Relaxed surfaces of Mg2B3 (R-3m)

Miller indices refer to the conventional cell with roughly a = 3.1 Å, c = 39.0 Å. A slab's termination, or an adsorbate's site, needn't be the most stable one. Unless it was free, the lattice is the bulk crystal's, which may come from another functional.

A (0001) slab (6 B and 4 Mg atoms), relaxed in r2SCAN:
10
Lattice="3.0896 0 0 -1.5448 2.6756 0 0 0 24.6385" pbc="T T F"
Mg 0 0 7.162
B 1.545 0.892 8.816
B 0 1.784 8.816
Mg 0 0 10.588
B 1.545 0.892 12.319
B 0 1.784 12.319
Mg 0 0 14.051
B 1.545 0.892 15.822
B 0 1.784 15.822
Mg 0 0 17.477

A (0001) slab with H added as an adsorbate (24 B, 1 H and 16 Mg atoms), relaxed in r2SCAN with the first 24 atoms held:
41
Lattice="6.1791 0 0 -3.0896 5.3513 0 0 0 24.6385" pbc="T T F"
Mg 0 0 5.912
Mg 3.09 0 5.912
Mg -1.545 2.676 5.912
Mg 1.545 2.676 5.912
B 1.545 0.892 7.566
B 4.634 0.892 7.566
B 0 1.784 7.566
B 3.09 1.784 7.566
B 0 3.568 7.566
B 3.09 3.568 7.566
B -1.545 4.459 7.566
B 1.545 4.459 7.566
Mg 0 0 9.338
Mg 3.09 0 9.338
Mg -1.545 2.676 9.338
Mg 1.545 2.676 9.338
B 1.545 0.892 11.069
B 4.634 0.892 11.069
B 0 1.784 11.069
B 3.09 1.784 11.069
B 0 3.568 11.069
B 3.09 3.568 11.069
B -1.545 4.459 11.069
B 1.545 4.459 11.069
Mg -1.545 2.679 12.809
Mg 1.545 2.676 12.823
Mg -3.087 5.35 12.809
Mg -0.002 5.35 12.809
B 4.634 0.892 14.529
B 1.545 0.882 14.602
B -0.007 1.779 14.585
B 3.097 1.779 14.585
B -0.009 3.573 14.602
B 3.099 3.573 14.602
B -1.545 4.459 14.579
B 1.545 4.468 14.585
Mg 1.545 2.676 16.226
Mg 3.129 0.023 16.274
Mg 6.14 0.023 16.274
Mg 4.634 2.631 16.274
H 4.634 0.892 17.298

A (0001) slab with H added as an adsorbate (24 B, 1 H and 16 Mg atoms), relaxed in r2SCAN with the first 24 atoms held:
41
Lattice="6.1791 0 0 -3.0896 5.3513 0 0 0 24.6385" pbc="T T F"
Mg 0 0 5.912
Mg 3.09 0 5.912
Mg -1.545 2.676 5.912
Mg 1.545 2.676 5.912
B 1.545 0.892 7.566
B 4.634 0.892 7.566
B 0 1.784 7.566
B 3.09 1.784 7.566
B 0 3.568 7.566
B 3.09 3.568 7.566
B -1.545 4.459 7.566
B 1.545 4.459 7.566
Mg 0 0 9.338
Mg 3.09 0 9.338
Mg -1.545 2.676 9.338
Mg 1.545 2.676 9.338
B 1.545 0.892 11.069
B 4.634 0.892 11.069
B 0 1.784 11.069
B 3.09 1.784 11.069
B 0 3.568 11.069
B 3.09 3.568 11.069
B -1.545 4.459 11.069
B 1.545 4.459 11.069
Mg -0.002 0.003 12.807
Mg 3.092 0.002 12.815
Mg -1.543 2.673 12.807
Mg 1.542 2.674 12.815
B 3.08 3.562 14.548
B -1.535 4.465 14.548
B 1.533 0.879 14.599
B 4.639 0.895 14.586
B -0.005 1.781 14.586
B 3.102 1.797 14.599
B -0.017 3.564 14.599
B 1.562 4.463 14.599
Mg 1.547 2.677 16.245
Mg -0.002 5.35 16.245
Mg -1.564 2.709 16.26
Mg -3.07 5.318 16.26
H -2.317 4.013 17.416

A (0001) slab with CH3 added as an adsorbate (24 B, 1 C, 3 H and 16 Mg atoms), relaxed in r2SCAN with the first 24 atoms held:
44
Lattice="6.1791 0 0 -3.0896 5.3513 0 0 0 24.6385" pbc="T T F"
Mg 0 0 5.912
Mg 3.09 0 5.912
Mg -1.545 2.676 5.912
Mg 1.545 2.676 5.912
B 1.545 0.892 7.566
B 4.634 0.892 7.566
B 0 1.784 7.566
B 3.09 1.784 7.566
B 0 3.568 7.566
B 3.09 3.568 7.566
B -1.545 4.459 7.566
B 1.545 4.459 7.566
Mg 0 0 9.338
Mg 3.09 0 9.338
Mg -1.545 2.676 9.338
Mg 1.545 2.676 9.338
B 1.545 0.892 11.069
B 4.634 0.892 11.069
B 0 1.784 11.069
B 3.09 1.784 11.069
B 0 3.568 11.069
B 3.09 3.568 11.069
B -1.545 4.459 11.069
B 1.545 4.459 11.069
Mg 0 0.003 12.802
Mg 3.09 0 12.815
Mg -1.542 2.674 12.802
Mg 1.542 2.674 12.802
B 0 1.784 14.52
B 1.536 0.897 14.573
B 4.643 0.897 14.573
B 3.09 1.793 14.596
B 0 3.558 14.573
B 3.09 3.568 14.595
B -1.553 4.455 14.596
B 1.553 4.455 14.596
Mg 3.09 0 16.18
Mg 0 0.064 16.236
Mg -1.489 2.644 16.236
Mg 1.489 2.644 16.236
C 0 1.784 17.93
H -0.001 0.794 18.418
H -0.857 2.279 18.418
H 0.857 2.278 18.418

A (0001) slab with CH3 added as an adsorbate (24 B, 1 C, 3 H and 16 Mg atoms), relaxed in r2SCAN with the first 24 atoms held:
44
Lattice="6.1791 0 0 -3.0896 5.3513 0 0 0 24.6385" pbc="T T F"
Mg 0 0 5.912
Mg 3.09 0 5.912
Mg -1.545 2.676 5.912
Mg 1.545 2.676 5.912
B 1.545 0.892 7.566
B 4.634 0.892 7.566
B 0 1.784 7.566
B 3.09 1.784 7.566
B 0 3.568 7.566
B 3.09 3.568 7.566
B -1.545 4.459 7.566
B 1.545 4.459 7.566
Mg 0 0 9.338
Mg 3.09 0 9.338
Mg -1.545 2.676 9.338
Mg 1.545 2.676 9.338
B 1.545 0.892 11.069
B 4.634 0.892 11.069
B 0 1.784 11.069
B 3.09 1.784 11.069
B 0 3.568 11.069
B 3.09 3.568 11.069
B -1.545 4.459 11.069
B 1.545 4.459 11.069
Mg -1.546 2.678 12.8
Mg 1.546 2.676 12.807
Mg -3.088 5.349 12.799
Mg -0.001 5.35 12.807
B 3.082 3.564 14.541
B -1.539 4.464 14.541
B 1.534 0.877 14.589
B 4.646 0.898 14.585
B -0.011 1.777 14.585
B 3.099 1.798 14.592
B -0.017 3.566 14.592
B 1.563 4.461 14.589
Mg 3.107 0.012 16.186
Mg -1.581 2.738 16.247
Mg 1.526 2.666 16.186
Mg -3.052 5.287 16.245
C -2.327 4.031 18.023
H -1.824 3.159 18.471
H 2.859 4.004 18.495
H -1.807 4.877 18.495
